Relaxed structures from a DFT study of H2 adsorbed on Ru(0001) precovered with 2.5 chd per nm²

They can include metastable forms and reference structures, such as a clean host or a free molecule. Learned potentials proposed many of the starting structures, and made any amorphous part.

A slab (C24H34Ru100), relaxed in rev-vdW-DF2 with the first 50 atoms held:
158
Lattice="13.5531 0 0 -6.7765 11.7373 0 0 0 25" pbc="T T F"
Ru 0 1.565 6
Ru 2.711 1.565 6
Ru 5.421 1.565 6
Ru 8.132 1.565 6
Ru 10.842 1.565 6
Ru -1.355 3.912 6
Ru 1.355 3.912 6
Ru 4.066 3.912 6
Ru 6.777 3.912 6
Ru 9.487 3.912 6
Ru -2.711 6.26 6
Ru 0 6.26 6
Ru 2.711 6.26 6
Ru 5.421 6.26 6
Ru 8.132 6.26 6
Ru -4.066 8.607 6
Ru -1.355 8.607 6
Ru 1.355 8.607 6
Ru 4.066 8.607 6
Ru 6.776 8.607 6
Ru -5.421 10.955 6
Ru -2.711 10.955 6
Ru 0 10.955 6
Ru 2.711 10.955 6
Ru 5.421 10.955 6
Ru 1.355 0.782 8.138
Ru 4.066 0.782 8.138
Ru 6.777 0.782 8.138
Ru 9.487 0.782 8.138
Ru 12.198 0.782 8.138
Ru 0 3.13 8.138
Ru 2.711 3.13 8.138
Ru 5.421 3.13 8.138
Ru 8.132 3.13 8.138
Ru 10.843 3.13 8.138
Ru -1.355 5.477 8.138
Ru 1.355 5.477 8.138
Ru 4.066 5.477 8.138
Ru 6.777 5.477 8.138
Ru 9.487 5.477 8.138
Ru -2.711 7.825 8.138
Ru 0 7.825 8.138
Ru 2.711 7.825 8.138
Ru 5.421 7.825 8.138
Ru 8.132 7.825 8.138
Ru -4.066 10.172 8.138
Ru -1.355 10.172 8.138
Ru 1.355 10.172 8.138
Ru 4.066 10.172 8.138
Ru 6.777 10.172 8.138
Ru 1.358 3.906 10.248
Ru -4.058 8.608 10.236
Ru -0.002 1.568 10.259
Ru 2.717 1.585 10.275
Ru 5.431 1.561 10.25
Ru 8.135 1.571 10.286
Ru 10.844 1.562 10.265
Ru -1.354 3.896 10.281
Ru 4.064 3.908 10.272
Ru 6.78 3.909 10.262
Ru 9.495 3.901 10.26
Ru -2.708 6.271 10.278
Ru 0.002 6.274 10.276
Ru 2.722 6.261 10.274
Ru 5.417 6.254 10.287
Ru 8.131 6.262 10.252
Ru -1.351 8.611 10.276
Ru 1.361 8.605 10.262
Ru 4.064 8.612 10.253
Ru 6.767 8.633 10.281
Ru -5.429 10.946 10.284
Ru -2.706 10.953 10.274
Ru -0.002 10.955 10.272
Ru 2.727 10.953 10.295
Ru 5.41 10.955 10.265
Ru 1.403 0.767 12.297
Ru 4.052 0.764 12.303
Ru 6.764 0.795 12.311
Ru 9.469 0.79 12.323
Ru 12.24 0.819 12.343
Ru 0.015 3.113 12.317
Ru 5.446 3.09 12.346
Ru 9.517 5.449 12.346
Ru -1.317 5.452 12.303
Ru 1.358 5.483 12.311
Ru 6.797 5.498 12.314
Ru 2.715 7.825 12.317
Ru 5.412 7.82 12.327
Ru 8.123 7.809 12.333
Ru -4.069 10.22 12.326
Ru 1.358 10.174 12.324
Ru 8.118 3.118 12.405
Ru 10.891 3.159 12.382
Ru 4.081 5.478 12.396
Ru -2.66 7.833 12.426
Ru 0.009 7.792 12.377
Ru -1.347 10.219 12.435
Ru 6.798 10.215 12.444
Ru 2.689 3.098 12.511
Ru 4.037 10.159 12.515
H 6.937 6.985 13.429
H -4.151 8.522 13.355
C 4.299 3.723 14.295
H 1.238 5.578 14.268
H 1.275 10.134 14.329
H 9.439 1.223 14.416
H 5.315 3.244 14.39
C 10.816 3.935 14.441
C 9.702 4.933 14.434
H 5.273 7.632 14.367
C 5.897 11.227 14.355
H 12.929 0.563 14.49
C 8.376 4.361 14.491
C -0.516 7.647 14.488
C -1.916 8.152 14.473
C -2.033 9.605 14.539
C 4.495 10.86 14.539
C 3.178 2.849 14.574
C 8.152 2.954 14.606
C 1.872 3.443 14.58
C 4.203 5.15 14.553
C 6.931 10.257 14.617
C -0.904 10.468 14.607
H -1.775 4.428 14.686
H 7.538 5.04 14.7
C 4.127 9.491 14.661
H -0.506 6.585 14.781
H -3.021 10.024 14.773
H 3.354 1.812 14.874
H 7.147 2.663 14.928
H 1.045 2.784 14.87
H 5.156 5.597 14.862
H -5.641 10.67 14.88
H -1.114 11.508 14.882
H 3.815 11.633 14.89
C 1.728 4.889 15.026
H 9.832 5.885 14.967
H 3.12 9.301 15.036
C 9.248 2.058 15.145
H -2.661 7.6 15.07
C 5.162 8.474 15.104
C 0.434 9.938 15.072
C 10.556 2.795 15.433
H 1.419 8.034 15.406
H 7.305 8.267 15.357
C 0.399 8.45 15.412
C 6.536 9.054 15.444
H 11.402 2.088 15.459
C 3.045 5.529 15.454
H 2.93 6.622 15.501
H 0.99 4.938 15.85
H 0.777 10.53 15.944
H 4.768 7.936 15.987
H 8.888 1.539 16.054
H 10.481 3.24 16.448
H 3.278 5.185 16.484
H 0.018 8.347 16.452
H 6.527 9.371 16.507

A slab (C24H34Ru100), relaxed in rev-vdW-DF2 with the first 50 atoms held:
158
Lattice="13.5531 0 0 -6.7765 11.7373 0 0 0 25" pbc="T T F"
Ru 0 1.565 6
Ru 2.711 1.565 6
Ru 5.421 1.565 6
Ru 8.132 1.565 6
Ru 10.842 1.565 6
Ru -1.355 3.912 6
Ru 1.355 3.912 6
Ru 4.066 3.912 6
Ru 6.777 3.912 6
Ru 9.487 3.912 6
Ru -2.711 6.26 6
Ru 0 6.26 6
Ru 2.711 6.26 6
Ru 5.421 6.26 6
Ru 8.132 6.26 6
Ru -4.066 8.607 6
Ru -1.355 8.607 6
Ru 1.355 8.607 6
Ru 4.066 8.607 6
Ru 6.776 8.607 6
Ru -5.421 10.955 6
Ru -2.711 10.955 6
Ru 0 10.955 6
Ru 2.711 10.955 6
Ru 5.421 10.955 6
Ru 1.355 0.782 8.138
Ru 4.066 0.782 8.138
Ru 6.777 0.782 8.138
Ru 9.487 0.782 8.138
Ru 12.198 0.782 8.138
Ru 0 3.13 8.138
Ru 2.711 3.13 8.138
Ru 5.421 3.13 8.138
Ru 8.132 3.13 8.138
Ru 10.843 3.13 8.138
Ru -1.355 5.477 8.138
Ru 1.355 5.477 8.138
Ru 4.066 5.477 8.138
Ru 6.777 5.477 8.138
Ru 9.487 5.477 8.138
Ru -2.711 7.825 8.138
Ru 0 7.825 8.138
Ru 2.711 7.825 8.138
Ru 5.421 7.825 8.138
Ru 8.132 7.825 8.138
Ru -4.066 10.172 8.138
Ru -1.355 10.172 8.138
Ru 1.355 10.172 8.138
Ru 4.066 10.172 8.138
Ru 6.777 10.172 8.138
Ru -0.006 1.573 10.25
Ru 5.43 1.568 10.24
Ru -4.06 8.619 10.237
Ru 4.059 8.606 10.249
Ru 2.716 1.566 10.265
Ru 8.138 1.573 10.274
Ru 10.833 1.562 10.259
Ru -1.365 3.901 10.285
Ru 1.359 3.904 10.27
Ru 4.058 3.923 10.266
Ru 6.768 3.908 10.27
Ru 9.496 3.901 10.281
Ru -2.696 6.276 10.278
Ru -0.003 6.263 10.276
Ru 2.714 6.273 10.265
Ru 5.416 6.251 10.279
Ru 8.13 6.27 10.264
Ru -1.354 8.612 10.272
Ru 1.357 8.609 10.264
Ru 6.77 8.632 10.276
Ru -5.431 10.945 10.283
Ru -2.707 10.95 10.284
Ru -0.004 10.958 10.279
Ru 2.723 10.955 10.3
Ru 5.407 10.958 10.263
Ru 1.383 0.769 12.295
Ru 4.055 0.777 12.311
Ru 6.778 0.805 12.311
Ru 9.464 0.798 12.325
Ru 12.251 0.801 12.333
Ru -0.01 3.127 12.312
Ru -1.318 5.447 12.313
Ru 1.358 5.471 12.318
Ru 6.796 5.505 12.313
Ru 9.521 5.495 12.315
Ru 2.709 7.817 12.323
Ru 5.401 7.827 12.315
Ru 8.105 7.813 12.336
Ru -4.074 10.231 12.334
Ru 1.351 10.188 12.326
Ru 2.668 3.1 12.392
Ru 5.39 3.143 12.361
Ru 8.117 3.191 12.44
Ru 4.086 5.478 12.391
Ru -2.646 7.83 12.429
Ru 0.011 7.78 12.37
Ru -1.341 10.221 12.438
Ru 6.793 10.214 12.441
Ru 10.865 3.105 12.451
Ru 4.036 10.159 12.493
H -4.154 8.542 13.338
H 7.337 6.795 13.555
H 9.644 5.895 14.145
H 5.519 7.512 14.248
H 1.31 10.076 14.329
C 9.813 2.246 14.389
C 3.663 2.64 14.447
C 4.83 3.506 14.431
H 1.478 5.173 14.385
C 5.797 11.155 14.36
H 12.752 0.505 14.509
C 8.449 2.73 14.532
C 8.211 4.138 14.527
C 4.508 4.966 14.484
C -0.475 7.6 14.48
C -1.882 8.095 14.476
C -2.003 9.548 14.545
C 4.427 10.68 14.546
H 9.957 1.171 14.558
H 3.824 1.565 14.64
C 2.327 3.146 14.562
C 10.929 3.133 14.623
C 4.169 9.276 14.574
C 6.902 10.257 14.61
C -0.875 10.417 14.608
H -0.435 6.529 14.744
H 1.567 2.4 14.825
H 5.402 5.54 14.774
H -2.988 9.963 14.792
H 7.686 2.033 14.893
H 11.86 2.651 14.944
H 7.225 4.46 14.865
C 9.335 5.086 14.902
H 3.179 8.986 14.934
H -5.706 10.737 14.89
H -1.09 11.45 14.903
H 5.683 3.135 15.023
C 5.279 8.33 14.992
H 3.694 11.354 14.989
C 2.078 4.539 15.106
H -2.619 7.544 15.085
C 0.468 9.887 15.072
H 7.414 8.299 15.349
C 10.606 4.396 15.392
H -2.098 5.099 15.355
H 1.449 7.973 15.417
C 0.432 8.398 15.413
C 6.578 9.017 15.411
C 3.364 5.282 15.45
H 3.166 6.365 15.489
H 8.945 5.777 15.674
H 4.903 7.711 15.828
H 0.807 10.48 15.943
H 1.411 4.48 15.987
H 0.041 8.297 16.449
H 10.465 4.121 16.459
H 3.682 4.974 16.47
H 6.486 9.313 16.477

A slab (C24H34Ru100), relaxed in rev-vdW-DF2 with the first 50 atoms held:
158
Lattice="13.5531 0 0 -6.7765 11.7373 0 0 0 25" pbc="T T F"
Ru 0 1.565 6
Ru 2.711 1.565 6
Ru 5.421 1.565 6
Ru 8.132 1.565 6
Ru 10.842 1.565 6
Ru -1.355 3.912 6
Ru 1.355 3.912 6
Ru 4.066 3.912 6
Ru 6.777 3.912 6
Ru 9.487 3.912 6
Ru -2.711 6.26 6
Ru 0 6.26 6
Ru 2.711 6.26 6
Ru 5.421 6.26 6
Ru 8.132 6.26 6
Ru -4.066 8.607 6
Ru -1.355 8.607 6
Ru 1.355 8.607 6
Ru 4.066 8.607 6
Ru 6.776 8.607 6
Ru -5.421 10.955 6
Ru -2.711 10.955 6
Ru 0 10.955 6
Ru 2.711 10.955 6
Ru 5.421 10.955 6
Ru 1.355 0.782 8.138
Ru 4.066 0.782 8.138
Ru 6.777 0.782 8.138
Ru 9.487 0.782 8.138
Ru 12.198 0.782 8.138
Ru 0 3.13 8.138
Ru 2.711 3.13 8.138
Ru 5.421 3.13 8.138
Ru 8.132 3.13 8.138
Ru 10.843 3.13 8.138
Ru -1.355 5.477 8.138
Ru 1.355 5.477 8.138
Ru 4.066 5.477 8.138
Ru 6.777 5.477 8.138
Ru 9.487 5.477 8.138
Ru -2.711 7.825 8.138
Ru 0 7.825 8.138
Ru 2.711 7.825 8.138
Ru 5.421 7.825 8.138
Ru 8.132 7.825 8.138
Ru -4.066 10.172 8.138
Ru -1.355 10.172 8.138
Ru 1.355 10.172 8.138
Ru 4.066 10.172 8.138
Ru 6.777 10.172 8.138
Ru 8.13 1.566 10.246
Ru -0.012 1.575 10.265
Ru 2.72 1.564 10.253
Ru 5.421 1.565 10.274
Ru 10.836 1.568 10.25
Ru -1.358 3.906 10.278
Ru 1.362 3.909 10.271
Ru 4.072 3.918 10.266
Ru 6.772 3.906 10.269
Ru 9.491 3.917 10.285
Ru -2.721 6.261 10.272
Ru -0.014 6.268 10.295
Ru 2.714 6.264 10.266
Ru 5.414 6.262 10.257
Ru 8.133 6.262 10.293
Ru -4.07 8.612 10.277
Ru -1.354 8.603 10.274
Ru 1.342 8.607 10.268
Ru 4.073 8.61 10.266
Ru 6.776 8.602 10.257
Ru -5.424 10.937 10.27
Ru -2.705 10.946 10.288
Ru 0.009 10.949 10.278
Ru 2.715 10.954 10.275
Ru 5.426 10.958 10.283
Ru 1.359 0.787 12.298
Ru 4.099 0.762 12.324
Ru 6.799 0.78 12.308
Ru 9.472 0.813 12.312
Ru 8.127 3.123 12.307
Ru -1.36 5.481 12.345
Ru 1.333 5.47 12.307
Ru 6.775 5.456 12.319
Ru 9.458 5.461 12.318
Ru -2.695 7.827 12.342
Ru 5.398 7.816 12.324
Ru -1.35 10.191 12.338
Ru 4.081 10.181 12.331
Ru 12.179 0.82 12.361
Ru 0.02 3.099 12.373
Ru 2.735 3.138 12.353
Ru 5.459 3.102 12.403
Ru 10.818 3.161 12.416
Ru 4.029 5.481 12.386
Ru 0.027 7.792 12.407
Ru 2.704 7.827 12.351
Ru 8.148 7.792 12.41
Ru 6.798 10.14 12.365
Ru -4.085 10.207 12.378
Ru 1.365 10.215 12.401
C 12.297 1.503 14.436
C 3.259 3.486 14.424
H 6.566 5.206 14.388
H -1.366 5.274 14.386
H -2.93 7.959 14.381
C 2.187 8.078 14.427
C 2.333 9.522 14.448
C 7.471 9.972 14.434
H -0.948 10.092 14.44
C 10.985 2.124 14.49
C -0.115 2.462 14.457
C 4.438 2.637 14.453
C 3.548 4.95 14.462
C 0.772 7.597 14.474
C 7.317 8.529 14.486
C -4.668 10.448 14.475
C 5.761 3.168 14.582
C 10.812 3.544 14.583
C 8.44 7.642 14.584
H 3.345 9.931 14.631
C 1.217 10.405 14.591
H 10.123 1.479 14.719
H 4.294 1.56 14.653
H 0.821 1.934 14.716
H 2.635 5.503 14.733
H 0.734 6.525 14.742
H 6.316 8.13 14.711
H -4.621 11.522 14.73
H 6.536 2.442 14.856
H 9.807 3.872 14.873
H 8.198 6.618 14.888
H 1.464 11.437 14.863
H 12.399 0.556 14.989
H 2.398 3.116 14.998
H 2.956 7.522 14.982
H 6.703 10.555 14.965
C -1.614 4.421 15.096
C 5.975 4.572 15.117
C -3.784 8.153 15.105
C -0.094 9.89 15.152
C -0.34 3.639 15.411
H 0.531 4.314 15.421
C 4.672 5.298 15.441
C -3.813 9.64 15.45
H 4.844 6.387 15.482
C -0.065 8.398 15.476
H -2.794 10.046 15.513
H -1.086 7.997 15.552
H 6.636 4.534 16.004
H -1.959 4.971 15.993
H -3.484 7.555 15.987
H -0.366 10.479 16.049
H -0.439 3.23 16.44
H 4.346 4.987 16.457
H 0.405 8.272 16.475
H -4.263 9.741 16.462
H 3.023 1.436 17.05
H 2.864 0.715 17.194

A slab (C24H34Ru100), relaxed in rev-vdW-DF2 with the first 50 atoms held:
158
Lattice="13.5531 0 0 -6.7765 11.7373 0 0 0 25" pbc="T T F"
Ru 0 1.565 6
Ru 2.711 1.565 6
Ru 5.421 1.565 6
Ru 8.132 1.565 6
Ru 10.842 1.565 6
Ru -1.355 3.912 6
Ru 1.355 3.912 6
Ru 4.066 3.912 6
Ru 6.777 3.912 6
Ru 9.487 3.912 6
Ru -2.711 6.26 6
Ru 0 6.26 6
Ru 2.711 6.26 6
Ru 5.421 6.26 6
Ru 8.132 6.26 6
Ru -4.066 8.607 6
Ru -1.355 8.607 6
Ru 1.355 8.607 6
Ru 4.066 8.607 6
Ru 6.776 8.607 6
Ru -5.421 10.955 6
Ru -2.711 10.955 6
Ru 0 10.955 6
Ru 2.711 10.955 6
Ru 5.421 10.955 6
Ru 1.355 0.782 8.138
Ru 4.066 0.782 8.138
Ru 6.777 0.782 8.138
Ru 9.487 0.782 8.138
Ru 12.198 0.782 8.138
Ru 0 3.13 8.138
Ru 2.711 3.13 8.138
Ru 5.421 3.13 8.138
Ru 8.132 3.13 8.138
Ru 10.843 3.13 8.138
Ru -1.355 5.477 8.138
Ru 1.355 5.477 8.138
Ru 4.066 5.477 8.138
Ru 6.777 5.477 8.138
Ru 9.487 5.477 8.138
Ru -2.711 7.825 8.138
Ru 0 7.825 8.138
Ru 2.711 7.825 8.138
Ru 5.421 7.825 8.138
Ru 8.132 7.825 8.138
Ru -4.066 10.172 8.138
Ru -1.355 10.172 8.138
Ru 1.355 10.172 8.138
Ru 4.066 10.172 8.138
Ru 6.777 10.172 8.138
Ru 8.121 1.573 10.25
Ru -4.064 8.602 10.243
Ru 4.067 8.595 10.237
Ru 0.003 1.571 10.27
Ru 2.7 1.574 10.288
Ru 5.427 1.567 10.278
Ru 10.839 1.57 10.283
Ru -1.364 3.92 10.273
Ru 1.355 3.91 10.268
Ru 4.052 3.916 10.268
Ru 6.781 3.913 10.259
Ru 9.482 3.911 10.252
Ru -2.712 6.246 10.272
Ru 0.006 6.252 10.287
Ru 2.719 6.258 10.278
Ru 5.428 6.263 10.269
Ru 8.132 6.256 10.285
Ru -1.356 8.6 10.25
Ru 1.355 8.611 10.269
Ru 6.776 8.629 10.275
Ru -2.714 10.94 10.287
Ru -5.41 10.96 10.27
Ru 0.005 10.96 10.268
Ru 2.699 10.953 10.277
Ru 5.436 10.954 10.275
Ru 4.063 0.782 12.297
Ru 9.462 0.781 12.32
Ru 12.165 0.779 12.307
Ru 0.005 3.139 12.332
Ru 8.099 3.113 12.322
Ru 1.36 5.498 12.336
Ru 6.786 5.486 12.323
Ru -2.712 7.839 12.3
Ru 0.033 7.804 12.317
Ru 2.715 7.829 12.328
Ru 5.425 7.848 12.329
Ru 8.118 7.813 12.317
Ru -1.334 10.169 12.343
Ru 4.075 10.166 12.337
Ru 1.315 0.821 12.362
Ru 6.738 0.785 12.398
Ru 2.723 3.086 12.401
Ru 5.406 3.138 12.358
Ru 10.852 3.107 12.405
Ru 9.503 5.446 12.365
Ru -1.382 5.519 12.375
Ru 4.072 5.516 12.394
Ru 1.373 10.16 12.412
Ru 6.768 10.203 12.426
Ru -4.041 10.153 12.463
H 4.09 8.619 13.427
H 4.106 11.698 13.402
H 7.944 7.506 14.211
C -5.723 11.161 14.342
C 6.123 0.237 14.442
H -0.248 3.281 14.39
C 4.849 3.339 14.434
C 10.168 5.304 14.436
H 1.741 5.386 14.414
C -0.921 10.504 14.423
H 0.899 0.525 14.475
H 9.128 0.537 14.525
C 3.426 2.882 14.478
C 10.009 3.863 14.49
C 5.015 4.778 14.461
C -1.968 5.774 14.47
C -4.156 9.238 14.526
C 0.271 9.677 14.467
C -4.364 10.659 14.523
C 11.127 2.976 14.588
H 6.031 5.173 14.647
C 3.912 5.676 14.587
H 0.146 8.594 14.648
C 1.571 10.24 14.622
C 6.709 10.294 14.605
H 5.189 0.778 14.672
H 9.006 3.466 14.708
H -1.914 6.851 14.719
H 3.365 1.814 14.751
H 10.883 1.951 14.881
H 4.173 6.702 14.857
H -3.172 8.898 14.863
H 2.365 9.532 14.875
H 5.769 10.79 14.866
H -3.606 11.338 14.922
H 5.608 2.771 14.988
H 9.406 5.882 14.978
C 8.263 8.321 14.953
H -1.767 10.133 15.018
C -1.098 3.481 15.115
C 2.588 5.184 15.137
C 1.739 11.63 15.206
H 6.138 8.363 15.374
C 7.001 9.05 15.408
C 7.193 0.606 15.474
H 7.356 1.696 15.514
C 2.6 3.697 15.476
C -1.118 4.969 15.453
H -0.098 5.371 15.514
H 1.576 3.308 15.558
H 8.639 7.676 15.769
H -0.807 2.884 16
H 2.311 5.789 16.021
H 2.341 11.564 16.133
H 6.815 0.3 16.472
H 3.07 3.577 16.476
H -1.569 5.081 16.462
H 7.133 9.346 16.47

A slab (C24H34Ru100), relaxed in rev-vdW-DF2 with the first 50 atoms held:
158
Lattice="13.5531 0 0 -6.7765 11.7373 0 0 0 25" pbc="T T F"
Ru 0 1.565 6
Ru 2.711 1.565 6
Ru 5.421 1.565 6
Ru 8.132 1.565 6
Ru 10.842 1.565 6
Ru -1.355 3.912 6
Ru 1.355 3.912 6
Ru 4.066 3.912 6
Ru 6.777 3.912 6
Ru 9.487 3.912 6
Ru -2.711 6.26 6
Ru 0 6.26 6
Ru 2.711 6.26 6
Ru 5.421 6.26 6
Ru 8.132 6.26 6
Ru -4.066 8.607 6
Ru -1.355 8.607 6
Ru 1.355 8.607 6
Ru 4.066 8.607 6
Ru 6.776 8.607 6
Ru -5.421 10.955 6
Ru -2.711 10.955 6
Ru 0 10.955 6
Ru 2.711 10.955 6
Ru 5.421 10.955 6
Ru 1.355 0.782 8.138
Ru 4.066 0.782 8.138
Ru 6.777 0.782 8.138
Ru 9.487 0.782 8.138
Ru 12.198 0.782 8.138
Ru 0 3.13 8.138
Ru 2.711 3.13 8.138
Ru 5.421 3.13 8.138
Ru 8.132 3.13 8.138
Ru 10.843 3.13 8.138
Ru -1.355 5.477 8.138
Ru 1.355 5.477 8.138
Ru 4.066 5.477 8.138
Ru 6.777 5.477 8.138
Ru 9.487 5.477 8.138
Ru -2.711 7.825 8.138
Ru 0 7.825 8.138
Ru 2.711 7.825 8.138
Ru 5.421 7.825 8.138
Ru 8.132 7.825 8.138
Ru -4.066 10.172 8.138
Ru -1.355 10.172 8.138
Ru 1.355 10.172 8.138
Ru 4.066 10.172 8.138
Ru 6.777 10.172 8.138
Ru 5.422 1.571 10.246
Ru -4.064 8.613 10.236
Ru 10.845 1.548 10.258
Ru -0.002 1.574 10.255
Ru 2.711 1.576 10.29
Ru 8.126 1.566 10.28
Ru -1.357 3.897 10.284
Ru 1.349 3.92 10.267
Ru 4.048 3.903 10.28
Ru 6.771 3.91 10.285
Ru 9.482 3.915 10.269
Ru 8.136 6.24 10.263
Ru -2.721 6.271 10.271
Ru 0.018 6.264 10.289
Ru 2.706 6.26 10.256
Ru 5.431 6.263 10.293
Ru -1.348 8.606 10.272
Ru 1.355 8.594 10.262
Ru 4.062 8.604 10.269
Ru 6.763 8.612 10.277
Ru -5.427 10.948 10.277
Ru -2.716 10.949 10.278
Ru 2.714 10.946 10.285
Ru 5.419 10.943 10.267
Ru -0.012 10.957 10.264
Ru 1.376 0.74 12.301
Ru 4.052 0.79 12.315
Ru 6.75 0.793 12.308
Ru 9.439 0.764 12.308
Ru 0.001 3.107 12.339
Ru 5.411 3.108 12.315
Ru 10.837 3.139 12.345
Ru -1.349 5.479 12.298
Ru 4.08 5.49 12.33
Ru 6.766 5.456 12.334
Ru 2.695 7.838 12.323
Ru 5.398 7.827 12.333
Ru -4.063 10.207 12.317
Ru 1.345 10.179 12.321
Ru 12.173 0.754 12.37
Ru 8.094 3.125 12.406
Ru 9.548 5.458 12.383
Ru -2.67 7.838 12.365
Ru -0.004 7.818 12.402
Ru 8.128 7.788 12.36
Ru -1.37 10.229 12.395
Ru 4.021 10.195 12.382
Ru 6.784 10.15 12.399
Ru 2.696 3.066 12.455
Ru 1.363 5.495 12.48
H 7.852 7.466 14.019
H 8.684 7.917 13.97
H 4.378 5.574 14.214
C 1.486 3.288 14.365
C 10.443 3.527 14.427
C -2.057 8.178 14.432
H 5.497 8.193 14.417
C -2.263 9.618 14.435
H 0.998 10.309 14.392
C 11.914 0.191 14.458
C 9.275 2.669 14.457
C 1.109 4.697 14.509
C 10.129 4.989 14.459
H 7.11 5.221 14.492
C -0.622 7.766 14.51
C 4.068 10.883 14.46
C 6.479 11.406 14.5
H 0.684 2.548 14.551
C 2.855 2.892 14.614
C 7.942 3.189 14.591
C 2.126 5.701 14.574
H -3.287 9.991 14.621
C 6.752 10.001 14.581
C -1.186 10.558 14.557
H 0.531 0.356 14.725
H 9.424 1.6 14.666
H -2.511 5.56 14.705
H 3.086 11.318 14.711
H -0.551 6.715 14.824
H -1.486 11.581 14.815
H 3.002 1.844 14.905
H 7.189 2.444 14.875
H 0.111 4.904 14.906
H 1.806 6.672 14.948
H 7.777 9.768 14.887
H 11.741 1.133 14.998
H 11.321 3.173 14.988
C 3.544 5.322 14.962
H -2.789 7.601 15.019
C 5.697 9.052 15.127
C 0.151 10.114 15.117
C 7.727 4.573 15.18
H 4.778 3.575 15.318
C 3.715 3.864 15.391
H 3.548 9.004 15.436
C 4.369 9.74 15.435
C 9.039 5.289 15.495
C 0.167 8.639 15.492
H 8.869 6.371 15.613
H 1.21 8.304 15.599
H 3.867 5.997 15.778
H 6.09 8.541 16.027
H 0.422 10.745 15.985
H 7.105 4.492 16.092
H 3.437 3.781 16.463
H 9.405 4.922 16.478
H -0.304 8.527 16.492
H 4.425 10.17 16.457

A slab (C24H34Ru100), relaxed in rev-vdW-DF2 with the first 50 atoms held:
158
Lattice="13.5531 0 0 -6.7765 11.7373 0 0 0 25" pbc="T T F"
Ru 0 1.565 6
Ru 2.711 1.565 6
Ru 5.421 1.565 6
Ru 8.132 1.565 6
Ru 10.842 1.565 6
Ru -1.355 3.912 6
Ru 1.355 3.912 6
Ru 4.066 3.912 6
Ru 6.777 3.912 6
Ru 9.487 3.912 6
Ru -2.711 6.26 6
Ru 0 6.26 6
Ru 2.711 6.26 6
Ru 5.421 6.26 6
Ru 8.132 6.26 6
Ru -4.066 8.607 6
Ru -1.355 8.607 6
Ru 1.355 8.607 6
Ru 4.066 8.607 6
Ru 6.776 8.607 6
Ru -5.421 10.955 6
Ru -2.711 10.955 6
Ru 0 10.955 6
Ru 2.711 10.955 6
Ru 5.421 10.955 6
Ru 1.355 0.782 8.138
Ru 4.066 0.782 8.138
Ru 6.777 0.782 8.138
Ru 9.487 0.782 8.138
Ru 12.198 0.782 8.138
Ru 0 3.13 8.138
Ru 2.711 3.13 8.138
Ru 5.421 3.13 8.138
Ru 8.132 3.13 8.138
Ru 10.843 3.13 8.138
Ru -1.355 5.477 8.138
Ru 1.355 5.477 8.138
Ru 4.066 5.477 8.138
Ru 6.777 5.477 8.138
Ru 9.487 5.477 8.138
Ru -2.711 7.825 8.138
Ru 0 7.825 8.138
Ru 2.711 7.825 8.138
Ru 5.421 7.825 8.138
Ru 8.132 7.825 8.138
Ru -4.066 10.172 8.138
Ru -1.355 10.172 8.138
Ru 1.355 10.172 8.138
Ru 4.066 10.172 8.138
Ru 6.777 10.172 8.138
Ru 1.354 3.918 10.239
Ru 0.007 1.56 10.281
Ru 2.713 1.565 10.262
Ru 5.427 1.566 10.284
Ru 8.131 1.554 10.271
Ru 10.851 1.559 10.282
Ru -1.351 3.916 10.269
Ru 4.073 3.914 10.256
Ru 6.769 3.92 10.265
Ru 9.487 3.915 10.251
Ru 8.136 6.248 10.292
Ru -2.704 6.261 10.269
Ru -0.001 6.254 10.27
Ru 2.724 6.257 10.288
Ru 5.422 6.256 10.29
Ru -4.062 8.608 10.269
Ru -1.361 8.612 10.255
Ru 1.363 8.609 10.296
Ru 4.057 8.607 10.282
Ru 6.767 8.623 10.28
Ru -5.438 10.959 10.263
Ru -2.702 10.962 10.259
Ru 0 10.951 10.256
Ru 2.704 10.963 10.274
Ru 5.422 10.956 10.268
Ru 4.081 0.801 12.322
Ru 12.199 0.799 12.336
Ru 0.021 3.13 12.314
Ru 2.673 3.143 12.294
Ru 5.394 3.135 12.335
Ru 8.131 3.145 12.304
Ru 10.875 3.117 12.311
Ru 1.37 5.469 12.314
Ru 0 7.812 12.321
Ru 2.689 7.803 12.327
Ru 5.381 7.85 12.343
Ru 8.122 7.831 12.293
Ru -4.064 10.184 12.33
Ru -1.373 10.169 12.319
Ru 4.076 10.197 12.34
Ru 1.357 0.823 12.402
Ru 6.794 0.767 12.367
Ru 9.468 0.836 12.371
Ru 4.044 5.441 12.443
Ru -1.315 5.462 12.408
Ru 9.529 5.477 12.371
Ru -2.748 7.834 12.372
Ru 1.374 10.149 12.408
Ru 6.813 10.138 12.392
Ru 6.788 5.54 12.484
H -0.234 7.761 14.339
H 5.298 8.094 14.25
C 2.383 0.078 14.449
C 7.457 0.675 14.441
C 5.042 4.431 14.367
C 10.088 5.878 14.44
C 7.628 9.872 14.429
C -4.52 10.376 14.41
H 3.834 10.398 14.388
H 12.652 0.607 14.522
C 8.872 1.148 14.454
H 4.859 3.341 14.499
C 6.411 4.897 14.535
C -2.252 5.085 14.492
C -3.228 7.351 14.455
C 0.526 10.972 14.494
H 3.391 0.503 14.617
C 1.255 0.933 14.611
C 3.935 5.329 14.608
C -0.955 5.679 14.572
C 6.662 6.304 14.591
C 1.651 10.084 14.587
H 8.927 2.23 14.692
H -0.609 2.895 14.722
H 11.196 4.017 14.726
H -4.154 7.879 14.719
H 7.621 8.794 14.663
H -0.472 10.573 14.729
H -0.133 5.012 14.84
H 1.488 1.966 14.883
H 7.163 4.181 14.881
H 2.99 4.844 14.881
H 1.407 9.067 14.908
H 6.692 1.266 14.967
H 9.25 5.47 15.028
H 7.646 6.593 14.963
C 5.548 7.254 14.994
H -3.743 9.823 14.951
C -0.787 7.096 15.076
C 2.98 10.598 15.11
C -0.032 0.381 15.2
H 3.408 7.287 15.346
C 9.735 0.354 15.437
C 4.246 6.572 15.411
C -2.112 7.763 15.418
H -1.991 8.858 15.445
H 10.756 0.758 15.481
H -0.488 3.074 15.453
H 5.76 10.217 15.518
C 6.783 10.617 15.462
H 5.918 7.882 15.825
H -0.104 7.096 15.947
H 3.274 10.013 16.003
H -0.269 0.918 16.135
H -2.405 7.447 16.442
H 9.295 0.473 16.45
H 4.336 6.279 16.478
H 7.249 10.449 16.457
